Relaxed structures: F-43m ZnTe(110) on I-42m Cu2HgSiTe4(103)

5 cells of ZnTe(110) on 2 of Cu2HgSiTe4(103), with [001] along [010]; the film is strained by +1.4% and +0.6% in the plane and −0.5% along its normal. The learned potential PET-MAD placed the film on the substrate, for up to three pairs of terminations. DFT then relaxed up to 6 Å on each side of the interface, with the rest of the substrate held and the rest of the film rigid, and the same atoms of each slab alone.

The interface (28 Cu, 14 Hg, 14 Si, 101 Te and 45 Zn atoms), relaxed in r2SCAN+rVV10:
202
Lattice="6.1213 0 0 0 21.8246 0 0 0 56" pbc="T T F"
Te 1.863 9.787 7.292
Te 4.923 20.699 7.292
Te 2.043 5.284 7.766
Te 5.103 16.196 7.766
Cu 3.159 0.348 8.064
Cu 0.099 11.261 8.064
Hg 0.484 7.435 8.381
Hg 3.544 18.347 8.381
Te 1.195 1.51 8.887
Te 4.256 12.423 8.887
Cu 0.477 4.053 9.189
Cu 3.538 14.965 9.189
Si 3.102 10.211 9.434
Si 0.041 21.123 9.434
Te 4.428 8.099 10.024
Te 1.367 19.012 10.024
Cu 2.829 5.99 10.098
Cu 5.889 16.902 10.098
Te 4.631 4.17 10.71
Te 1.57 15.082 10.71
Hg 3.065 1.802 11.043
Hg 0.004 12.715 11.043
Te 1.664 10.469 11.538
Te 4.724 21.381 11.538
Cu 6.104 8.563 11.908
Cu 3.043 19.475 11.908
Te 1.398 6.445 12.184
Te 4.458 17.357 12.184
Si 0 4.408 12.751
Si 3.061 15.321 12.751
Te 1.402 2.365 13.338
Te 4.463 13.277 13.338
Cu 0 0.24 13.578
Cu 3.061 11.152 13.578
Te 4.719 9.243 13.957
Te 1.659 20.155 13.957
Hg 3.061 6.984 14.405
Hg 0 17.896 14.405
Te 4.719 4.725 14.853
Te 1.659 15.637 14.853
Cu 3.061 2.815 15.232
Cu 0 13.727 15.232
Te 4.463 0.69 15.472
Te 1.402 11.602 15.472
Si 0 9.559 16.059
Si 3.061 20.471 16.059
Te 1.402 7.516 16.646
Te 4.463 18.428 16.646
Cu 0 5.391 16.886
Cu 3.061 16.303 16.886
Te 1.659 3.481 17.265
Te 4.719 14.393 17.265
Hg 0 1.222 17.713
Hg 3.061 12.134 17.713
Te 4.719 9.876 18.161
Te 1.659 20.788 18.161
Cu 3.061 7.966 18.54
Cu 0 18.878 18.54
Te 4.463 5.84 18.78
Te 1.402 16.753 18.78
Si 3.061 3.797 19.367
Si 0 14.71 19.367
Te 4.463 1.754 19.953
Te 1.402 12.666 19.953
Cu 0 10.541 20.194
Cu 3.061 21.453 20.194
Te 1.659 8.631 20.572
Te 4.719 19.544 20.572
Hg 0 6.373 21.021
Hg 3.061 17.285 21.021
Te 1.659 4.114 21.469
Te 4.719 15.026 21.469
Cu 0 2.204 21.848
Cu 3.061 13.116 21.848
Te 1.402 0.079 22.088
Te 4.463 10.991 22.088
Si 3.061 8.948 22.674
Si 0 19.86 22.674
Te 4.463 6.905 23.261
Te 1.402 17.817 23.261
Cu 3.061 4.779 23.501
Cu 0 15.692 23.501
Te 4.719 2.87 23.88
Te 1.659 13.782 23.88
Hg 0.011 11.523 24.317
Hg 2.999 0.645 24.374
Te 1.684 9.273 24.742
Te 4.729 20.239 24.82
Cu 0.112 7.318 25.05
Cu 3.044 18.333 25.162
Te 4.466 16.208 25.34
Te 1.387 5.143 25.437
Si 3.05 14.173 25.921
Si 6.063 3.136 26.127
Te 4.413 12.109 26.477
Te 1.423 1.155 26.727
Cu 3.241 9.834 26.657
Cu 6.03 20.92 26.969
Te 4.82 7.915 27.069
Te 1.636 19.029 27.204
Hg 3.226 5.59 27.468
Hg 0.098 16.641 27.521
Cu 0.346 12.66 27.673
Te 1.853 14.551 28.089
Te 1.418 10.511 28.252
Te 4.727 3.435 28.451
Cu 2.931 1.554 28.819
Te 4.452 21.279 29.01
Si 0.039 8.613 29.131
Si 3.04 19.162 29.315
Te 2.21 7.239 29.618
Te 4.273 17.008 29.616
Te 1.492 1.764 31.03
Zn 5.965 3.777 31.093
Zn 5.959 21.529 31.21
Te 1.428 19.347 31.379
Zn 5.707 8.815 31.493
Te 1.337 15.039 31.51
Zn 5.963 17.147 31.613
Te 1.399 10.734 31.714
Te 0.885 6.125 31.758
Zn 0.149 12.887 32.201
Zn 2.783 1.827 33.383
Te 4.373 3.966 33.364
Te 4.46 21.562 33.444
Zn 2.843 6.133 33.591
Te 4.229 8.416 33.611
Zn 2.811 15.092 33.646
Zn 2.943 19.412 33.602
Te 4.23 12.845 33.745
Te 4.385 17.23 33.701
Zn 2.772 10.609 33.856
Te 1.332 1.883 35.636
Zn 5.849 4.011 35.651
Te 1.274 6.191 35.733
Zn 5.863 8.372 35.704
Te 1.317 19.406 35.699
Zn 5.89 21.569 35.704
Zn 5.889 12.85 35.773
Te 1.278 15.021 35.788
Zn 5.944 17.215 35.798
Te 1.175 10.603 35.883
Zn 2.833 1.887 37.876
Te 4.345 4.07 37.876
Zn 2.833 6.251 37.876
Te 4.345 8.435 37.876
Zn 2.833 10.616 37.876
Te 4.345 12.8 37.876
Zn 2.833 14.981 37.876
Te 4.345 17.165 37.876
Zn 2.833 19.346 37.876
Te 4.345 21.53 37.876
Te 1.285 1.887 40.017
Zn 5.893 4.069 40.018
Te 1.285 6.252 40.017
Zn 5.893 8.434 40.018
Te 1.285 10.617 40.017
Zn 5.893 12.799 40.018
Te 1.285 14.982 40.017
Zn 5.893 17.164 40.018
Te 1.285 19.347 40.017
Zn 5.893 21.529 40.018
Zn 2.833 1.887 42.159
Te 4.345 4.07 42.159
Zn 2.833 6.251 42.159
Te 4.345 8.435 42.159
Zn 2.833 10.616 42.159
Te 4.345 12.8 42.159
Zn 2.833 14.981 42.159
Te 4.345 17.165 42.159
Zn 2.833 19.346 42.159
Te 4.345 21.53 42.159
Te 1.298 1.894 44.311
Zn 5.904 4.075 44.272
Te 1.298 6.259 44.311
Zn 5.904 8.44 44.272
Te 1.298 10.624 44.311
Zn 5.904 12.805 44.272
Te 1.298 14.989 44.311
Zn 5.904 17.17 44.272
Te 1.298 19.354 44.311
Zn 5.904 21.535 44.272
Te 4.339 4.083 46.411
Te 4.339 8.448 46.411
Te 4.339 12.812 46.411
Te 4.339 17.177 46.411
Te 4.339 21.542 46.411
Zn 2.821 1.9 46.502
Zn 2.821 6.264 46.502
Zn 2.821 10.629 46.502
Zn 2.821 14.994 46.502
Zn 2.821 19.359 46.502
Zn 0.238 4.083 48.029
Zn 0.238 8.448 48.029
Zn 0.238 12.812 48.029
Zn 0.238 17.177 48.029
Zn 0.238 21.542 48.029
Te 1.442 1.901 48.741
Te 1.442 6.266 48.741
Te 1.442 10.631 48.741
Te 1.442 14.996 48.741
Te 1.442 19.361 48.741

The strained slab of F-43m ZnTe(110) alone (45 Te and 45 Zn atoms), relaxed in r2SCAN+rVV10:
90
Lattice="6.1213 0 0 0 21.8246 0 0 0 30.72" pbc="T T F"
Te 1.442 1.893 6.639
Te 1.441 6.259 6.638
Te 1.441 10.624 6.638
Te 1.441 14.989 6.639
Te 1.441 19.353 6.639
Zn 0.244 4.076 7.353
Zn 0.243 8.441 7.353
Zn 0.243 12.806 7.353
Zn 0.242 17.171 7.352
Zn 0.243 21.536 7.353
Zn 2.825 1.896 8.877
Zn 2.825 6.26 8.877
Zn 2.826 10.624 8.876
Zn 2.825 14.99 8.877
Zn 2.825 19.354 8.877
Te 4.341 4.077 8.968
Te 4.342 8.44 8.968
Te 4.34 12.806 8.968
Te 4.341 17.17 8.968
Te 4.339 21.535 8.968
Te 1.303 1.884 11.067
Zn 5.909 4.067 11.102
Te 1.303 6.249 11.067
Zn 5.91 8.433 11.103
Te 1.304 10.615 11.066
Zn 5.909 12.797 11.102
Te 1.303 14.979 11.067
Zn 5.909 17.162 11.102
Te 1.303 19.345 11.067
Zn 5.909 21.527 11.102
Zn 2.836 1.875 13.218
Te 4.349 4.058 13.217
Zn 2.836 6.24 13.218
Te 4.349 8.423 13.217
Zn 2.836 10.605 13.218
Te 4.349 12.788 13.217
Zn 2.836 14.97 13.218
Te 4.349 17.153 13.217
Zn 2.836 19.335 13.218
Te 4.349 21.518 13.217
Te 1.288 1.876 15.358
Zn 5.897 4.058 15.359
Te 1.288 6.241 15.358
Zn 5.897 8.422 15.359
Te 1.288 10.606 15.358
Zn 5.897 12.787 15.359
Te 1.288 14.971 15.358
Zn 5.897 17.152 15.359
Te 1.288 19.336 15.358
Zn 5.897 21.517 15.359
Zn 2.836 1.875 17.5
Te 4.349 4.058 17.5
Zn 2.836 6.24 17.5
Te 4.349 8.423 17.5
Zn 2.836 10.605 17.5
Te 4.349 12.788 17.5
Zn 2.836 14.97 17.5
Te 4.349 17.153 17.5
Zn 2.836 19.335 17.5
Te 4.349 21.518 17.5
Zn 5.907 4.064 19.613
Zn 5.907 8.429 19.613
Zn 5.907 12.794 19.613
Zn 5.907 17.159 19.613
Zn 5.907 21.523 19.613
Te 1.302 1.882 19.652
Te 1.302 6.247 19.652
Te 1.302 10.612 19.652
Te 1.302 14.977 19.652
Te 1.302 19.342 19.652
Zn 2.825 1.888 21.843
Te 4.342 4.071 21.752
Zn 2.825 6.253 21.843
Te 4.342 8.436 21.752
Zn 2.825 10.618 21.843
Te 4.342 12.801 21.752
Zn 2.825 14.983 21.843
Te 4.342 17.166 21.752
Zn 2.825 19.348 21.843
Te 4.342 21.531 21.752
Zn 0.242 4.071 23.37
Zn 0.242 8.436 23.37
Zn 0.242 12.801 23.37
Zn 0.242 17.166 23.37
Zn 0.242 21.531 23.37
Te 1.446 1.889 24.082
Te 1.446 6.254 24.082
Te 1.446 10.619 24.082
Te 1.446 14.984 24.082
Te 1.446 19.349 24.082

The interface (28 Cu, 14 Hg, 14 Si, 101 Te and 45 Zn atoms), relaxed in r2SCAN+rVV10:
202
Lattice="6.1213 0 0 0 21.8246 0 0 0 56" pbc="T T F"
Te 1.306 1.284 6.975
Te 4.367 12.196 6.975
Te 4.587 8.102 7.79
Te 1.526 19.014 7.79
Si 3.5 10.261 8.111
Si 0.439 21.173 8.111
Te 4.919 4.153 8.611
Te 1.859 15.065 8.611
Hg 3.11 2.075 9.016
Cu 3.493 6.19 9.002
Hg 0.05 12.987 9.016
Cu 0.432 17.103 9.002
Te 1.556 10.506 9.618
Te 4.617 21.419 9.618
Cu 5.99 8.555 9.904
Cu 2.929 19.467 9.904
Te 1.352 6.487 10.252
Te 4.412 17.4 10.252
Si 0.013 4.392 10.8
Si 3.074 15.304 10.8
Te 1.434 2.368 11.354
Te 4.495 13.28 11.354
Cu 6.108 0.267 11.603
Cu 3.048 11.179 11.603
Te 4.694 9.257 12.012
Te 1.633 20.169 12.012
Hg 3.061 6.984 12.449
Hg 0 17.896 12.449
Te 4.719 4.725 12.897
Te 1.659 15.637 12.897
Cu 3.061 2.815 13.276
Cu 0 13.727 13.276
Te 4.463 0.69 13.516
Te 1.402 11.602 13.516
Si 0 9.559 14.103
Si 3.061 20.471 14.103
Te 1.402 7.516 14.69
Te 4.463 18.428 14.69
Cu 0 5.391 14.93
Cu 3.061 16.303 14.93
Te 1.659 3.481 15.309
Te 4.719 14.393 15.309
Hg 0 1.222 15.757
Hg 3.061 12.134 15.757
Te 4.719 9.876 16.205
Te 1.659 20.788 16.205
Cu 3.061 7.966 16.584
Cu 0 18.878 16.584
Te 4.463 5.84 16.824
Te 1.402 16.753 16.824
Si 3.061 3.797 17.411
Si 0 14.71 17.411
Te 4.463 1.754 17.997
Te 1.402 12.666 17.997
Cu 0 10.541 18.238
Cu 3.061 21.453 18.238
Te 1.659 8.631 18.616
Te 4.719 19.544 18.616
Hg 0 6.373 19.065
Hg 3.061 17.285 19.065
Te 1.659 4.114 19.513
Te 4.719 15.026 19.513
Cu 0 2.204 19.891
Cu 3.061 13.116 19.891
Te 1.402 0.079 20.132
Te 4.463 10.991 20.132
Si 3.061 8.948 20.718
Si 0 19.86 20.718
Te 4.463 6.905 21.305
Te 1.402 17.817 21.305
Cu 3.061 4.779 21.545
Cu 0 15.692 21.545
Te 4.719 2.87 21.924
Te 1.659 13.782 21.924
Hg 3.061 0.611 22.372
Hg 0 11.523 22.372
Te 1.659 9.264 22.82
Te 4.719 20.177 22.82
Cu 0 7.355 23.199
Cu 3.061 18.267 23.199
Te 1.402 5.229 23.439
Te 4.463 16.142 23.439
Si 0 3.186 24.026
Si 3.061 14.099 24.026
Te 1.43 1.14 24.555
Te 4.448 12.067 24.673
Cu 0.075 20.826 24.782
Cu 2.953 9.985 24.963
Te 1.766 18.935 25.223
Te 4.631 8.048 25.256
Hg 0.138 16.664 25.556
Hg 2.995 5.777 25.731
Te 4.666 3.459 26.074
Te 1.603 14.353 26.138
Cu 3.074 1.494 26.449
Te 4.635 21.29 26.714
Cu 5.885 12.543 26.779
Te 1.228 10.414 26.888
Si 3.363 19.152 27.206
Si 5.933 8.338 27.43
Cu 0.479 3.755 27.624
Cu 3.395 15.057 27.721
Te 1.167 6.201 27.906
Te 4.75 17.134 27.91
Hg 0.739 21.79 28.385
Te 2.153 2.271 28.652
Te 4.546 13.23 28.935
Hg 2.552 11.325 29.237
Te 4.308 8.839 29.416
Te 2.189 19.545 29.354
Cu 0.505 17.691 29.53
Cu 2.406 7.284 29.775
Zn 5.383 13.742 31.414
Te 0.678 16.022 31.477
Te 0.885 11.579 31.593
Zn 5.555 9.388 31.703
Te 0.635 2.991 31.766
Te 0.956 7.263 31.843
Te 0.382 20.541 31.925
Zn 5.475 18.177 32.158
Zn 5.653 5.179 32.395
Zn 5.415 0.964 32.501
Te 3.804 13.831 33.661
Zn 2.149 15.929 33.73
Te 3.883 9.516 33.81
Zn 2.301 11.652 33.805
Zn 2.06 3.031 33.942
Te 3.566 18.171 33.895
Zn 2.058 20.364 33.912
Te 3.669 5.157 34.014
Zn 2.325 7.423 34.035
Te 3.456 0.792 34.081
Zn 5.217 13.84 35.95
Zn 5.29 9.546 36.042
Te 0.709 11.699 35.965
Te 0.65 15.998 35.959
Zn 5.206 18.152 36.011
Zn 5.222 0.74 36.06
Te 0.582 2.946 36.106
Zn 5.272 5.149 36.095
Te 0.649 7.34 36.063
Te 0.57 20.36 36.088
Te 3.692 0.757 38.172
Zn 2.179 2.938 38.173
Te 3.692 5.122 38.172
Zn 2.179 7.303 38.173
Te 3.692 9.487 38.172
Zn 2.179 11.668 38.173
Te 3.692 13.852 38.172
Zn 2.179 16.033 38.173
Te 3.692 18.217 38.172
Zn 2.179 20.398 38.173
Zn 5.239 0.756 40.315
Te 0.631 2.939 40.314
Zn 5.239 5.121 40.315
Te 0.631 7.304 40.314
Zn 5.239 9.486 40.315
Te 0.631 11.669 40.314
Zn 5.239 13.851 40.315
Te 0.631 16.034 40.314
Zn 5.239 18.216 40.315
Te 0.631 20.399 40.314
Te 3.692 0.757 42.455
Zn 2.179 2.938 42.456
Te 3.692 5.122 42.455
Zn 2.179 7.303 42.456
Te 3.692 9.487 42.455
Zn 2.179 11.668 42.456
Te 3.692 13.852 42.455
Zn 2.179 16.033 42.456
Te 3.692 18.217 42.455
Zn 2.179 20.398 42.456
Zn 5.25 0.762 44.569
Te 0.645 2.946 44.607
Zn 5.25 5.127 44.569
Te 0.645 7.311 44.607
Zn 5.25 9.492 44.569
Te 0.645 11.676 44.607
Zn 5.25 13.857 44.569
Te 0.645 16.041 44.607
Zn 5.25 18.222 44.569
Te 0.645 20.406 44.607
Te 3.685 0.77 46.707
Te 3.685 5.135 46.707
Te 3.685 9.499 46.707
Te 3.685 13.864 46.707
Te 3.685 18.229 46.707
Zn 2.167 2.951 46.798
Zn 2.167 7.316 46.798
Zn 2.167 11.681 46.798
Zn 2.167 16.046 46.798
Zn 2.167 20.411 46.798
Zn 5.706 0.77 48.326
Zn 5.706 5.135 48.326
Zn 5.706 9.499 48.326
Zn 5.706 13.864 48.326
Zn 5.706 18.229 48.326
Te 0.788 2.953 49.038
Te 0.788 7.318 49.038
Te 0.788 11.683 49.038
Te 0.788 16.048 49.038
Te 0.788 20.413 49.038
